Relaxed crystal structures

Rb4HgP2 (R-3m), relaxed in r2SCAN+rVV10:
{"group": "R-3m", "cell": {"a": 5.865, "c": 27.602}, "sites": [["Rb", "6c", 0, 0, 0.2076], ["Rb", "6c", 0, 0, 0.3856], ["Hg", "3a", 0, 0, 0], ["P", "6c", 0, 0, 0.0866]]}

HgPb2P2 (P-3m1), relaxed in r2SCAN+rVV10:
{"group": "P-3m1", "cell": {"a": 4.185, "c": 10.099}, "sites": [["Hg", "1a", 0, 0, 0], ["P", "2c", 0, 0, 0.2354], ["Pb", "2d", "1/3", "2/3", 0.3596]]}

AuHgP (F-43m), relaxed in r2SCAN+rVV10:
{"group": "F-43m", "cell": {"a": 6.24}, "sites": [["P", "4a", 0, 0, 0], ["Au", "4c", 0.25, 0.25, 0.25], ["Hg", "4d", 0.75, 0.75, 0.75]]}

HgTl4P2 (R-3m), relaxed in r2SCAN:
{"group": "R-3m", "cell": {"a": 4.983, "c": 29.29}, "sites": [["Tl", "6c", 0, 0, 0.2049], ["Tl", "6c", 0, 0, 0.3821], ["Hg", "3a", 0, 0, 0], ["P", "6c", 0, 0, 0.086]]}

HgBi4P2 (C2/m), relaxed in r2SCAN+rVV10:
{"group": "C2/m", "cell": {"a": 8.358, "b": 4.158, "c": 12.055, "beta": 95.11}, "sites": [["Hg", "2a", 0, 0, 0], ["P", "4i", 0.2122, 0, 0.8716], ["Bi", "4i", 0.5819, 0, 0.7504], ["Bi", "4i", 0.8293, 0, 0.576]]}

HgBi2P2 (C2/m), relaxed in r2SCAN+rVV10:
{"group": "C2/m", "cell": {"a": 8.293, "b": 4.005, "c": 9.227, "beta": 117.67}, "sites": [["Hg", "2a", 0, 0, 0], ["Bi", "4i", 0.1483, 0, 0.7744], ["P", "4i", 0.4393, 0, 0.584]]}

SrHg2P2 (P-3m1), relaxed in r2SCAN+rVV10:
{"group": "P-3m1", "cell": {"a": 4.348, "c": 7.279}, "sites": [["Sr", "1a", 0, 0, 0], ["Hg", "2d", "1/3", "2/3", 0.6564], ["P", "2d", "1/3", "2/3", 0.2536]]}

Hg2PI (P-4m2), relaxed in r2SCAN:
{"group": "P-4m2", "cell": {"a": 4.509, "c": 6.367}, "sites": [["P", "1a", 0, 0, 0], ["Hg", "2g", 0, 0.5, 0.1567], ["I", "1c", 0.5, 0.5, 0.5]]}

HgPbP2 (I-42d), relaxed in r2SCAN:
{"group": "I-42d", "cell": {"a": 6.005, "c": 11.989}, "sites": [["Hg", "4a", 0, 0, 0], ["Pb", "4b", 0, 0, 0.5], ["P", "8d", 0.2402, 0.25, 0.125]]}
